Relaxed structures from a DFT study of Al substituting for Ni at the coincidence interface of NiAl(110) with Ta-terminated WC-type TaN(0001)

They can include metastable forms and reference structures, such as a clean host or a free molecule. Learned potentials proposed many of the starting structures, and made any amorphous part.

A periodic cell (Al79N60Ni77Ta80), relaxed in r2SCAN with the first 66 atoms held:
296
Lattice="-8.5906 8.0993 0 -5.7271 -12.149 0 -0.0582 0.4346 23.472" pbc="T T T"
Ni -6.718 -8.091 0.208
Ni -8.602 -3.862 0.227
Ni -9.191 -7.837 0.317
Ni -6.102 -4.305 0.259
Ni -3.56 -4.176 0.258
Ni -12.082 -3.805 0.308
Ni -11.728 -0.152 0.332
Ni -0.564 -0.095 0.284
Ni -8.913 0.208 0.302
Ni -9.167 4.173 0.252
Ni -5.968 4.305 0.345
Al -4.942 -9.923 0.364
Al -4.818 -6.424 0.356
Al -10.448 -5.653 0.384
Al -2.179 -2.166 0.442
Al -10.343 -2.115 0.378
Al -7.555 -1.764 0.414
Al -1.997 1.885 0.4
Al -10.459 2.085 0.374
Al -7.443 2.376 0.408
Al -7.668 6.096 0.378
Al -4.993 -2.033 0.492
Ni -3.462 -0.178 0.512
Ni -6.156 0.343 0.475
Al -4.598 2.141 0.517
Al -7.687 -6.005 0.758
N -4.347 -6.405 20.047
N -5.057 -9.253 20.054
N -7.192 -7.238 20.104
N -9.377 -5.212 20.108
N -6.496 -4.389 20.088
N -3.619 -3.574 20.053
N -11.529 -3.186 20.069
N -8.662 -2.391 20.101
N -5.774 -1.571 20.094
N -2.891 -0.736 20.09
N -10.801 -0.348 20.075
N -7.946 0.446 20.101
N -5.075 1.257 20.11
N -2.199 2.089 20.079
N -10.095 2.502 20.054
N -7.24 3.281 20.074
N -4.354 4.089 20.077
N -9.35 5.323 20.077
N -6.504 6.116 20.08
N -8.64 8.171 20.066
Ta -6.258 -10.439 21.516
Ta -8.389 -8.433 21.543
Ta -5.473 -7.631 21.539
Ta -10.57 -6.49 21.504
Ta -4.807 -4.744 21.475
Ta -12.706 -4.4 21.525
Ta -6.971 -2.798 21.55
Ta -4.045 -1.955 21.532
Ta -12.017 -1.556 21.528
Ta -1.183 -1.141 21.531
Ta -9.159 -0.771 21.541
Ta -11.3 1.288 21.519
Ta -8.502 2.066 21.524
Ta -5.632 2.887 21.543
Ta -10.563 4.123 21.522
Ta -7.689 4.861 21.549
Ta -7.681 -5.612 21.599
Ta -9.924 -3.611 21.555
Ta -6.274 0.002 21.598
Ta -3.388 0.92 21.597
Ni -3.38 -6.102 2.343
Ni -11.928 -1.968 2.339
Ni -6.304 -10.109 2.406
Al -4.819 -8.115 2.39
Ni -11.887 -5.94 2.373
Al -13.407 -3.988 2.357
Al -4.809 -4.048 2.415
Al -1.972 -4.038 2.374
Al -10.449 -3.92 2.4
Ni -8.964 -1.923 2.431
Al -1.957 -0.01 2.425
Al -10.433 0.057 2.37
Al -7.605 0.134 2.448
Ni -9.019 2.128 2.369
Al -7.607 4.183 2.372
Al -4.755 4.155 2.444
Ni -9.124 6.116 2.382
Al -7.703 -8.07 2.466
Ni -6.164 -6.068 2.534
Al -7.587 -3.964 2.467
Ni -3.462 -2.007 2.514
Ni -6.227 -1.931 2.541
Al -4.81 0.07 2.515
Ni -3.34 2.048 2.521
Ni -6.152 2.146 2.483
Ni -9.139 -5.986 2.57
Ni -6.231 -8.032 4.449
Ni -3.369 -3.96 4.438
Ni -11.939 -3.942 4.385
Al -13.377 -1.957 4.386
Al -10.484 -1.951 4.408
Al -1.923 -1.97 4.447
Ni -0.495 0.044 4.411
Ni -11.91 0.05 4.376
Al -10.497 2.099 4.385
Ni -9.067 4.131 4.372
Ni -6.189 4.114 4.425
Al -7.627 6.151 4.398
Al -7.654 -10.065 4.474
Ni -9.108 -8.02 4.506
Al -10.541 -5.985 4.512
Al -7.663 -6.011 4.503
Al -4.749 -6.024 4.458
Ni -9.064 -3.984 4.471
Ni -6.216 -4.017 4.494
Al -7.643 -1.959 4.521
Al -4.821 -1.959 4.537
Ni -9.049 0.079 4.455
Ni -6.228 0.083 4.538
Ni -3.371 0.051 4.505
Al -7.633 2.114 4.454
Al -4.784 2.093 4.518
Ni -6.21 -10.027 6.416
Al -4.759 -8.02 6.412
Ni -3.325 -5.961 6.423
Al -13.379 -3.966 6.4
Ni -11.931 -1.95 6.413
Al -10.502 0.078 6.426
Ni -9.071 2.116 6.432
Al -10.499 4.141 6.442
Al -7.594 4.118 6.411
Ni -9.037 6.143 6.434
Al -7.657 -8.015 6.496
Ni -11.957 -5.974 6.507
Ni -6.228 -6.012 6.479
Al -10.517 -3.983 6.469
Al -7.659 -3.976 6.536
Al -4.798 -3.955 6.487
Ni -9.097 -1.961 6.5
Ni -3.34 -1.942 6.49
Al -7.669 0.068 6.543
Al -1.913 0.081 6.45
Ni -6.21 2.065 6.538
Ni -3.353 2.106 6.502
Al -4.798 4.12 6.539
Ni -9.098 -6.005 6.56
Ni -6.245 -1.941 6.577
Al -4.787 0.071 6.556
Ni -8.955 4.111 8.342
Al -4.774 -5.986 8.395
Ni -12.024 -3.991 8.424
Al -13.386 -1.936 8.415
Ni -11.914 0.034 8.407
Ni -0.491 0.122 8.4
Al -10.511 2.101 8.413
Al -7.628 -9.991 8.489
Ni -6.168 -7.962 8.461
Ni -3.417 -3.955 8.503
Al -10.535 -2.013 8.496
Al -4.751 -1.887 8.545
Al -1.846 -1.906 8.457
Ni -9.183 0.047 8.54
Ni -3.261 0.093 8.526
Al -7.683 2.038 8.526
Al -7.649 6.121 8.527
Ni -9.048 -7.998 8.57
Al -10.567 -6.051 8.565
Al -7.634 -5.942 8.568
Ni -9.129 -3.998 8.557
Ni -6.187 -3.928 8.564
Al -7.704 -1.955 8.587
Ni -6.248 0.069 8.624
Al -4.73 2.079 8.575
Ni -6.242 4.039 8.578
Al -10.342 4.233 10.17
Ni -6.207 -9.819 10.437
Al -4.644 -8.079 10.423
Al -13.571 -3.977 10.428
Ni -12.013 -2.182 10.429
Al -7.459 -7.74 10.549
Ni -5.911 -5.847 10.538
Al -10.767 -4.18 10.493
Al -1.85 0.232 10.536
Al -7.691 -4.027 10.579
Al -4.887 -3.493 10.63
Al -10.614 -0.135 10.563
Al -4.643 -0.095 10.579
Al -7.863 0.272 10.592
Ni -6.016 1.889 10.62
Al -7.658 3.727 10.588
Al -4.741 4.113 10.577
Ni -9.199 -5.95 10.706
Al -3.487 -5.69 10.717
Ni -9.176 -2.101 10.668
Ni -2.909 -1.886 10.691
Ni -6.462 -1.698 10.68
Ni -3.199 2.231 10.653
Ni -8.915 5.966 10.72
Ni -6.403 5.968 10.693
Ni -9.672 2.057 10.764
Ta -6.285 -10.517 12.818
Ta -11.974 -1.519 12.833
Ta -10.555 4.105 12.822
Ta -8.492 -8.456 12.904
Ta -5.611 -7.632 12.883
Ta -10.555 -6.408 12.902
Ta -7.677 -5.666 12.882
Ta -4.868 -4.864 12.947
Ta -12.639 -4.395 12.878
Ta -9.772 -3.572 12.896
Ta -6.979 -2.777 12.914
Ta -4.187 -1.978 12.884
Ta -1.253 -1.182 12.889
Ta -9.109 -0.728 12.91
Ta -6.284 0.074 12.901
Ta -3.429 0.863 12.891
Ta -11.246 1.244 12.942
Ta -8.34 2.095 12.89
Ta -5.573 2.914 12.909
Ta -7.669 4.974 12.95
N -5.073 -9.271 14.318
N -9.345 -5.208 14.35
N -3.648 -3.591 14.323
N -11.482 -3.17 14.333
N -2.936 -0.766 14.332
N -2.22 2.068 14.333
N -10.055 2.483 14.332
N -9.365 5.326 14.338
N -8.643 8.149 14.324
N -7.234 -7.249 14.358
N -4.352 -6.444 14.367
N -6.511 -4.409 14.367
N -8.636 -2.362 14.365
N -5.8 -1.563 14.362
N -10.781 -0.356 14.366
N -7.916 0.467 14.373
N -5.071 1.276 14.358
N -7.209 3.316 14.381
N -4.363 4.12 14.373
N -6.481 6.142 14.366
Ta -6.261 -10.477 15.746
Ta -10.556 4.108 15.747
Ta -8.411 -8.454 15.777
Ta -5.549 -7.65 15.765
Ta -10.553 -6.416 15.785
Ta -7.694 -5.616 15.782
Ta -4.83 -4.808 15.779
Ta -12.701 -4.389 15.761
Ta -9.836 -3.584 15.775
Ta -6.977 -2.78 15.788
Ta -4.115 -1.97 15.768
Ta -11.987 -1.565 15.754
Ta -1.254 -1.156 15.762
Ta -9.12 -0.75 15.785
Ta -6.259 0.06 15.787
Ta -3.399 0.863 15.774
Ta -11.269 1.271 15.777
Ta -8.406 2.089 15.778
Ta -5.545 2.895 15.788
Ta -7.694 4.923 15.787
N -5.067 -9.261 17.198
N -7.217 -7.235 17.221
N -4.353 -6.427 17.208
N -9.358 -5.208 17.225
N -6.506 -4.403 17.224
N -3.632 -3.583 17.203
N -11.509 -3.182 17.208
N -8.646 -2.375 17.227
N -5.782 -1.563 17.226
N -2.919 -0.75 17.214
N -10.793 -0.352 17.214
N -7.928 0.459 17.227
N -5.065 1.268 17.23
N -2.203 2.077 17.212
N -10.078 2.491 17.206
N -7.215 3.294 17.226
N -4.352 4.1 17.225
N -9.366 5.324 17.207
N -6.498 6.135 17.217
N -8.645 8.159 17.199
Ta -6.259 -10.467 18.642
Ta -5.545 -7.632 18.649
Ta -4.83 -4.796 18.641
Ta -12.704 -4.399 18.648
Ta -11.989 -1.562 18.646
Ta -11.273 1.276 18.646
Ta -10.554 4.116 18.639
Ta -8.408 -8.448 18.663
Ta -10.556 -6.428 18.659
Ta -7.693 -5.615 18.683
Ta -9.842 -3.592 18.666
Ta -6.981 -2.778 18.671
Ta -4.109 -1.958 18.658
Ta -1.246 -1.15 18.652
Ta -9.126 -0.759 18.666
Ta -6.26 0.052 18.681
Ta -3.396 0.869 18.673
Ta -8.413 2.076 18.659
Ta -5.547 2.881 18.67
Ta -7.695 4.916 18.659

A periodic cell (Al79N60Ni77Ta80), relaxed in r2SCAN with the first 66 atoms held:
296
Lattice="-8.5906 8.0993 0 -5.7271 -12.149 0 -0.0582 0.4346 23.472" pbc="T T T"
Ni -6.718 -8.091 0.208
Ni -8.602 -3.862 0.227
Ni -9.191 -7.837 0.317
Ni -6.102 -4.305 0.259
Ni -3.56 -4.176 0.258
Ni -12.082 -3.805 0.308
Ni -11.728 -0.152 0.332
Ni -0.564 -0.095 0.284
Ni -8.913 0.208 0.302
Ni -9.167 4.173 0.252
Ni -5.968 4.305 0.345
Al -4.942 -9.923 0.364
Al -4.818 -6.424 0.356
Al -10.448 -5.653 0.384
Al -2.179 -2.166 0.442
Al -10.343 -2.115 0.378
Al -7.555 -1.764 0.414
Al -1.997 1.885 0.4
Al -10.459 2.085 0.374
Al -7.443 2.376 0.408
Al -7.668 6.096 0.378
Al -4.993 -2.033 0.492
Ni -3.462 -0.178 0.512
Ni -6.156 0.343 0.475
Al -4.598 2.141 0.517
Al -7.687 -6.005 0.758
N -4.347 -6.405 20.047
N -5.057 -9.253 20.054
N -7.192 -7.238 20.104
N -9.377 -5.212 20.108
N -6.496 -4.389 20.088
N -3.619 -3.574 20.053
N -11.529 -3.186 20.069
N -8.662 -2.391 20.101
N -5.774 -1.571 20.094
N -2.891 -0.736 20.09
N -10.801 -0.348 20.075
N -7.946 0.446 20.101
N -5.075 1.257 20.11
N -2.199 2.089 20.079
N -10.095 2.502 20.054
N -7.24 3.281 20.074
N -4.354 4.089 20.077
N -9.35 5.323 20.077
N -6.504 6.116 20.08
N -8.64 8.171 20.066
Ta -6.258 -10.439 21.516
Ta -8.389 -8.433 21.543
Ta -5.473 -7.631 21.539
Ta -10.57 -6.49 21.504
Ta -4.807 -4.744 21.475
Ta -12.706 -4.4 21.525
Ta -6.971 -2.798 21.55
Ta -4.045 -1.955 21.532
Ta -12.017 -1.556 21.528
Ta -1.183 -1.141 21.531
Ta -9.159 -0.771 21.541
Ta -11.3 1.288 21.519
Ta -8.502 2.066 21.524
Ta -5.632 2.887 21.543
Ta -10.563 4.123 21.522
Ta -7.689 4.861 21.549
Ta -7.681 -5.612 21.599
Ta -9.924 -3.611 21.555
Ta -6.274 0.002 21.598
Ta -3.388 0.92 21.597
Ni -3.378 -6.111 2.344
Ni -11.929 -1.977 2.338
Ni -6.307 -10.119 2.407
Al -4.819 -8.124 2.389
Ni -11.89 -5.948 2.374
Al -4.813 -4.064 2.412
Al -13.412 -3.997 2.356
Al -1.97 -4.047 2.372
Al -10.45 -3.931 2.398
Ni -8.966 -1.939 2.428
Al -10.431 0.045 2.368
Al -1.96 -0.02 2.431
Ni -9.015 2.118 2.37
Al -7.608 4.173 2.374
Ni -9.126 6.106 2.381
Al -7.71 -8.084 2.465
Ni -6.169 -6.085 2.533
Al -7.593 -3.981 2.471
Ni -6.231 -1.953 2.542
Ni -3.464 -2.022 2.51
Al -7.607 0.119 2.45
Al -4.815 0.055 2.518
Ni -3.348 2.035 2.527
Ni -6.159 2.133 2.492
Al -4.764 4.139 2.452
Ni -9.144 -6.002 2.573
Ni -6.229 -8.058 4.444
Ni -11.945 -3.971 4.378
Ni -3.369 -3.988 4.426
Al -13.376 -1.98 4.383
Al -10.486 -1.979 4.406
Al -1.925 -1.991 4.448
Ni -11.905 0.029 4.375
Ni -0.495 0.031 4.42
Al -10.492 2.074 4.382
Ni -9.067 4.108 4.37
Ni -6.212 4.087 4.446
Al -7.638 6.128 4.404
Al -7.657 -10.089 4.481
Ni -9.114 -8.046 4.509
Al -10.554 -6.017 4.507
Al -7.66 -6.04 4.508
Al -4.754 -6.049 4.455
Ni -9.072 -4.017 4.475
Ni -6.224 -4.041 4.493
Al -7.655 -1.988 4.518
Al -4.821 -1.986 4.534
Ni -9.056 0.05 4.457
Ni -3.376 0.022 4.512
Ni -6.238 0.051 4.546
Al -7.646 2.085 4.47
Al -4.794 2.066 4.528
Ni -6.191 -10.062 6.423
Al -4.747 -8.055 6.405
Ni -3.318 -5.995 6.405
Al -13.373 -4.01 6.409
Ni -11.928 -1.997 6.404
Al -10.509 0.036 6.434
Al -10.495 4.104 6.424
Al -7.63 4.074 6.448
Ni -9.05 6.113 6.449
Al -7.649 -8.055 6.49
Ni -9.116 -6.054 6.534
Ni -11.972 -6.031 6.508
Ni -6.215 -6.049 6.496
Al -10.531 -4.03 6.465
Al -7.658 -4.017 6.545
Al -4.826 -3.991 6.474
Ni -9.108 -2.012 6.504
Ni -3.344 -1.983 6.497
Al -7.684 0.031 6.546
Al -1.917 0.047 6.457
Ni -9.094 2.07 6.464
Ni -3.359 2.08 6.512
Al -4.819 4.074 6.54
Ni -6.258 -1.965 6.556
Al -4.789 0.04 6.558
Ni -6.234 2.027 6.555
Ni -6.127 -8.031 8.445
Al -4.719 -6.022 8.407
Ni -3.411 -3.972 8.384
Al -13.333 -2.001 8.417
Ni -11.921 0.017 8.42
Ni -0.484 0.077 8.403
Ni -9.039 4.044 8.402
Al -7.618 -10.041 8.478
Al -7.657 -6.011 8.518
Ni -12.011 -4.078 8.451
Ni -9.164 -4.053 8.535
Al -10.554 -2.061 8.509
Al -1.859 -1.957 8.487
Al -4.766 -1.924 8.535
Ni -9.191 -0.014 8.541
Ni -3.262 0.057 8.534
Al -10.559 2.042 8.47
Al -7.675 6.047 8.53
Ni -9.06 -8.057 8.552
Al -10.573 -6.118 8.561
Ni -6.186 -3.988 8.645
Al -7.71 -2 8.575
Ni -6.252 0.028 8.617
Al -7.711 1.988 8.551
Al -4.745 2.035 8.575
Ni -6.266 3.983 8.599
Al -10.548 4.092 10.197
Ni -6.12 -9.936 10.383
Al -13.579 -4.102 10.435
Al -4.594 -8.139 10.452
Al -7.474 -7.982 10.486
Al -10.731 -4.325 10.528
Ni -11.977 -2.309 10.503
Al -1.846 0.234 10.538
Ni -3.559 -5.823 10.642
Al -7.822 -3.97 10.569
Al -4.661 -3.543 10.609
Ni -6.402 -1.803 10.632
Al -10.614 -0.137 10.554
Al -4.651 -0.121 10.58
Al -7.837 0.195 10.59
Ni -6.028 1.867 10.626
Ni -3.242 2.181 10.638
Al -7.708 3.69 10.598
Al -4.755 4.099 10.575
Ni -9.022 -6.077 10.66
Al -5.998 -5.833 10.725
Ni -9.21 -2.088 10.667
Ni -2.881 -1.852 10.731
Ni -8.998 5.826 10.697
Ni -6.475 5.912 10.698
Ni -9.622 2.016 10.763
Ta -6.272 -10.512 12.812
Ta -11.987 -1.498 12.841
Ta -10.55 4.119 12.828
Ta -8.509 -8.449 12.902
Ta -5.592 -7.635 12.884
Ta -10.555 -6.404 12.893
Ta -7.701 -5.644 12.898
Ta -12.632 -4.385 12.886
Ta -9.783 -3.549 12.898
Ta -6.973 -2.777 12.898
Ta -4.177 -1.977 12.892
Ta -1.232 -1.177 12.884
Ta -9.116 -0.713 12.912
Ta -6.28 0.063 12.9
Ta -3.424 0.859 12.888
Ta -11.243 1.291 12.888
Ta -8.33 2.087 12.891
Ta -5.569 2.91 12.909
Ta -7.666 4.971 12.947
Ta -4.816 -4.82 12.97
N -5.074 -9.265 14.323
N -3.637 -3.576 14.345
N -11.481 -3.156 14.332
N -2.928 -0.762 14.334
N -10.783 -0.334 14.349
N -2.219 2.073 14.327
N -10.052 2.486 14.324
N -9.353 5.334 14.341
N -8.636 8.158 14.324
N -7.234 -7.241 14.352
N -4.345 -6.435 14.361
N -9.349 -5.197 14.353
N -6.501 -4.403 14.362
N -8.635 -2.353 14.361
N -5.798 -1.563 14.364
N -7.913 0.468 14.375
N -5.068 1.276 14.355
N -7.206 3.317 14.38
N -4.365 4.125 14.37
N -6.476 6.147 14.363
Ta -6.26 -10.471 15.744
Ta -10.55 4.112 15.748
Ta -8.41 -8.449 15.774
Ta -5.546 -7.643 15.764
Ta -10.551 -6.411 15.783
Ta -7.693 -5.611 15.784
Ta -4.827 -4.803 15.783
Ta -12.697 -4.383 15.761
Ta -9.834 -3.577 15.775
Ta -6.975 -2.775 15.786
Ta -4.111 -1.964 15.774
Ta -11.985 -1.556 15.754
Ta -1.248 -1.151 15.761
Ta -9.119 -0.744 15.783
Ta -6.257 0.062 15.787
Ta -3.396 0.867 15.773
Ta -11.267 1.277 15.766
Ta -8.403 2.091 15.778
Ta -5.543 2.897 15.787
Ta -7.689 4.927 15.786
N -5.067 -9.256 17.198
N -7.216 -7.231 17.22
N -4.351 -6.425 17.206
N -9.357 -5.205 17.225
N -6.504 -4.399 17.224
N -3.628 -3.58 17.206
N -11.507 -3.178 17.207
N -8.644 -2.371 17.225
N -5.781 -1.561 17.226
N -2.916 -0.746 17.215
N -10.792 -0.346 17.21
N -7.927 0.462 17.227
N -5.063 1.27 17.229
N -2.201 2.081 17.21
N -10.076 2.494 17.203
N -7.213 3.296 17.225
N -4.351 4.103 17.223
N -9.363 5.327 17.207
N -6.496 6.138 17.216
N -8.643 8.163 17.199
Ta -6.258 -10.465 18.642
Ta -5.544 -7.63 18.648
Ta -4.829 -4.795 18.642
Ta -12.703 -4.396 18.648
Ta -11.988 -1.559 18.645
Ta -11.272 1.278 18.644
Ta -10.553 4.117 18.64
Ta -8.407 -8.447 18.662
Ta -10.556 -6.426 18.659
Ta -7.693 -5.613 18.683
Ta -9.842 -3.59 18.666
Ta -6.98 -2.777 18.671
Ta -4.108 -1.956 18.659
Ta -1.245 -1.148 18.652
Ta -9.126 -0.757 18.665
Ta -6.259 0.053 18.681
Ta -3.395 0.87 18.673
Ta -8.412 2.078 18.658
Ta -5.546 2.882 18.67
Ta -7.693 4.918 18.659

A periodic cell (Al79N60Ni77Ta80), relaxed in r2SCAN with the first 66 atoms held:
296
Lattice="-8.5906 8.0993 0 -5.7271 -12.149 0 -0.0582 0.4346 23.472" pbc="T T T"
Ni -6.718 -8.091 0.208
Ni -8.602 -3.862 0.227
Ni -9.191 -7.837 0.317
Ni -6.102 -4.305 0.259
Ni -3.56 -4.176 0.258
Ni -12.082 -3.805 0.308
Ni -11.728 -0.152 0.332
Ni -0.564 -0.095 0.284
Ni -8.913 0.208 0.302
Ni -9.167 4.173 0.252
Ni -5.968 4.305 0.345
Al -4.942 -9.923 0.364
Al -4.818 -6.424 0.356
Al -10.448 -5.653 0.384
Al -2.179 -2.166 0.442
Al -10.343 -2.115 0.378
Al -7.555 -1.764 0.414
Al -1.997 1.885 0.4
Al -10.459 2.085 0.374
Al -7.443 2.376 0.408
Al -7.668 6.096 0.378
Al -4.993 -2.033 0.492
Ni -3.462 -0.178 0.512
Ni -6.156 0.343 0.475
Al -4.598 2.141 0.517
Al -7.687 -6.005 0.758
N -4.347 -6.405 20.047
N -5.057 -9.253 20.054
N -7.192 -7.238 20.104
N -9.377 -5.212 20.108
N -6.496 -4.389 20.088
N -3.619 -3.574 20.053
N -11.529 -3.186 20.069
N -8.662 -2.391 20.101
N -5.774 -1.571 20.094
N -2.891 -0.736 20.09
N -10.801 -0.348 20.075
N -7.946 0.446 20.101
N -5.075 1.257 20.11
N -2.199 2.089 20.079
N -10.095 2.502 20.054
N -7.24 3.281 20.074
N -4.354 4.089 20.077
N -9.35 5.323 20.077
N -6.504 6.116 20.08
N -8.64 8.171 20.066
Ta -6.258 -10.439 21.516
Ta -8.389 -8.433 21.543
Ta -5.473 -7.631 21.539
Ta -10.57 -6.49 21.504
Ta -4.807 -4.744 21.475
Ta -12.706 -4.4 21.525
Ta -6.971 -2.798 21.55
Ta -4.045 -1.955 21.532
Ta -12.017 -1.556 21.528
Ta -1.183 -1.141 21.531
Ta -9.159 -0.771 21.541
Ta -11.3 1.288 21.519
Ta -8.502 2.066 21.524
Ta -5.632 2.887 21.543
Ta -10.563 4.123 21.522
Ta -7.689 4.861 21.549
Ta -7.681 -5.612 21.599
Ta -9.924 -3.611 21.555
Ta -6.274 0.002 21.598
Ta -3.388 0.92 21.597
Ni -3.378 -6.101 2.348
Ni -11.928 -1.972 2.341
Ni -6.303 -10.112 2.405
Al -4.817 -8.116 2.394
Ni -11.885 -5.939 2.368
Al -4.807 -4.051 2.408
Al -13.408 -3.989 2.355
Al -1.963 -4.039 2.376
Al -10.444 -3.921 2.395
Ni -8.964 -1.922 2.425
Al -1.956 -0.011 2.426
Al -10.434 0.057 2.37
Al -7.605 0.136 2.448
Ni -9.016 2.125 2.378
Al -7.605 4.18 2.38
Ni -9.122 6.115 2.379
Al -7.7 -8.073 2.469
Ni -6.165 -6.071 2.532
Al -7.586 -3.964 2.457
Ni -3.46 -2.01 2.505
Ni -6.226 -1.926 2.532
Al -4.806 0.072 2.516
Ni -3.339 2.049 2.528
Ni -6.152 2.146 2.493
Al -4.757 4.151 2.454
Ni -9.133 -5.99 2.569
Ni -11.934 -3.954 4.375
Ni -3.367 -3.968 4.421
Al -13.375 -1.962 4.387
Al -10.479 -1.956 4.4
Al -1.922 -1.976 4.439
Ni -11.907 0.05 4.385
Ni -0.493 0.046 4.41
Al -10.496 2.094 4.393
Ni -9.061 4.127 4.391
Al -7.629 6.145 4.394
Al -7.647 -10.069 4.483
Ni -9.098 -8.026 4.513
Ni -6.225 -8.039 4.457
Al -10.527 -5.993 4.497
Al -7.649 -6.019 4.513
Al -4.753 -6.031 4.459
Ni -9.052 -3.989 4.462
Ni -6.224 -4.021 4.469
Al -7.639 -1.959 4.509
Al -4.823 -1.96 4.521
Ni -3.367 0.045 4.509
Ni -9.048 0.074 4.452
Ni -6.224 0.088 4.535
Al -7.636 2.112 4.472
Al -4.778 2.092 4.53
Ni -6.195 4.108 4.455
Ni -6.194 -10.037 6.439
Al -4.748 -8.024 6.421
Ni -3.337 -5.969 6.43
Al -13.365 -3.968 6.396
Al -4.832 -3.972 6.436
Ni -11.917 -1.956 6.396
Al -10.499 0.073 6.428
Al -10.478 4.12 6.438
Ni -9.044 6.137 6.426
Al -7.642 -8.023 6.506
Ni -11.935 -5.981 6.457
Ni -6.208 -6.021 6.517
Al -10.499 -3.988 6.452
Al -7.657 -3.985 6.531
Ni -9.082 -1.961 6.484
Ni -3.354 -1.962 6.466
Al -7.656 0.066 6.539
Al -1.91 0.075 6.454
Ni -9.083 2.093 6.457
Ni -3.339 2.103 6.519
Al -7.623 4.102 6.468
Al -4.798 4.11 6.548
Ni -9.088 -6.019 6.555
Ni -6.245 -1.94 6.56
Al -4.775 0.069 6.559
Ni -6.208 2.066 6.555
Ni -3.445 -3.95 8.332
Ni -11.972 -3.994 8.413
Al -13.34 -1.936 8.425
Al -1.89 -1.941 8.416
Ni -11.901 0.038 8.417
Ni -0.474 0.101 8.401
Al -7.61 6.134 8.417
Al -7.592 -9.992 8.512
Ni -6.13 -7.981 8.462
Al -4.751 -5.973 8.496
Al -10.503 -2.006 8.473
Al -4.754 -1.896 8.533
Ni -9.154 0.045 8.524
Ni -3.231 0.089 8.549
Al -7.688 2.032 8.533
Al -10.552 2.072 8.454
Ni -8.998 4.122 8.513
Ni -9.045 -8.017 8.569
Al -10.554 -6.072 8.557
Al -7.625 -5.96 8.568
Ni -9.135 -4.014 8.556
Ni -6.189 -3.931 8.557
Al -7.691 -1.959 8.579
Ni -6.22 0.068 8.624
Al -4.717 2.074 8.582
Ni -6.251 4.033 8.6
Al -2.099 -4.039 10.173
Al -4.588 -7.993 10.443
Al -13.493 -3.881 10.397
Ni -11.889 -2.173 10.425
Ni -6.115 -9.782 10.475
Al -7.444 -7.791 10.536
Al -10.758 -4.26 10.514
Al -10.578 -0.084 10.542
Ni -6.03 -5.829 10.582
Al -7.688 -4.006 10.568
Al -4.773 -3.61 10.567
Ni -6.395 -1.76 10.649
Al -4.609 -0.14 10.582
Al -7.823 0.243 10.589
Al -1.801 0.281 10.563
Al -4.733 4.123 10.583
Ni -9.102 -5.982 10.699
Ni -3.534 -5.828 10.675
Ni -9.155 -2.087 10.659
Ni -2.816 -1.849 10.733
Ni -5.934 1.834 10.661
Ni -9.601 2.081 10.74
Ni -3.18 2.237 10.66
Al -7.574 3.602 10.652
Al -8.941 5.878 10.713
Ni -6.516 5.944 10.651
Ta -6.291 -10.512 12.839
Ta -11.99 -1.506 12.816
Ta -10.538 4.12 12.825
Ta -8.502 -8.449 12.906
Ta -5.622 -7.636 12.882
Ta -10.565 -6.401 12.892
Ta -7.681 -5.661 12.884
Ta -4.848 -4.867 12.923
Ta -12.657 -4.395 12.876
Ta -9.778 -3.56 12.887
Ta -6.977 -2.779 12.905
Ta -4.19 -2.003 12.877
Ta -9.112 -0.722 12.905
Ta -6.276 0.058 12.902
Ta -3.438 0.859 12.889
Ta -11.244 1.284 12.885
Ta -8.336 2.084 12.903
Ta -5.572 2.914 12.921
Ta -1.28 -1.164 12.954
Ta -7.679 4.954 12.976
N -5.082 -9.268 14.318
N -4.352 -6.441 14.348
N -9.35 -5.203 14.342
N -3.649 -3.596 14.322
N -11.491 -3.166 14.318
N -2.945 -0.764 14.347
N -10.79 -0.344 14.34
N -2.225 2.073 14.336
N -10.057 2.48 14.326
N -8.644 8.155 14.343
N -7.239 -7.245 14.359
N -6.505 -4.412 14.355
N -8.639 -2.36 14.357
N -5.798 -1.568 14.362
N -7.914 0.461 14.375
N -5.072 1.274 14.361
N -7.208 3.309 14.396
N -4.367 4.125 14.374
N -9.364 5.326 14.367
N -6.485 6.149 14.369
Ta -11.989 -1.561 15.745
Ta -6.264 -10.473 15.754
Ta -8.414 -8.45 15.778
Ta -5.55 -7.646 15.76
Ta -10.555 -6.412 15.782
Ta -7.696 -5.613 15.779
Ta -4.831 -4.808 15.769
Ta -12.701 -4.385 15.764
Ta -9.838 -3.581 15.768
Ta -6.978 -2.781 15.783
Ta -4.117 -1.971 15.769
Ta -1.254 -1.154 15.782
Ta -9.124 -0.75 15.779
Ta -6.261 0.057 15.788
Ta -3.402 0.865 15.778
Ta -11.272 1.271 15.76
Ta -8.407 2.086 15.783
Ta -5.546 2.895 15.794
Ta -10.558 4.105 15.75
Ta -7.693 4.924 15.799
N -5.067 -9.258 17.197
N -7.218 -7.232 17.22
N -4.354 -6.427 17.201
N -9.36 -5.206 17.223
N -6.506 -4.402 17.22
N -3.633 -3.585 17.202
N -11.509 -3.179 17.205
N -8.648 -2.375 17.222
N -5.784 -1.565 17.225
N -2.922 -0.749 17.22
N -10.796 -0.35 17.206
N -7.93 0.457 17.227
N -5.067 1.267 17.232
N -2.205 2.08 17.214
N -10.081 2.49 17.203
N -7.216 3.293 17.231
N -4.353 4.103 17.226
N -9.367 5.323 17.216
N -6.498 6.137 17.22
N -8.645 8.162 17.207
Ta -6.26 -10.465 18.644
Ta -5.545 -7.631 18.647
Ta -4.83 -4.797 18.638
Ta -12.704 -4.397 18.649
Ta -11.989 -1.56 18.643
Ta -11.274 1.276 18.642
Ta -10.556 4.115 18.641
Ta -8.408 -8.447 18.664
Ta -10.556 -6.426 18.659
Ta -7.694 -5.613 18.682
Ta -9.843 -3.591 18.664
Ta -6.982 -2.779 18.669
Ta -4.11 -1.959 18.659
Ta -1.247 -1.149 18.658
Ta -9.128 -0.759 18.664
Ta -6.261 0.051 18.681
Ta -3.397 0.869 18.676
Ta -8.414 2.075 18.659
Ta -5.548 2.881 18.672
Ta -7.695 4.916 18.663
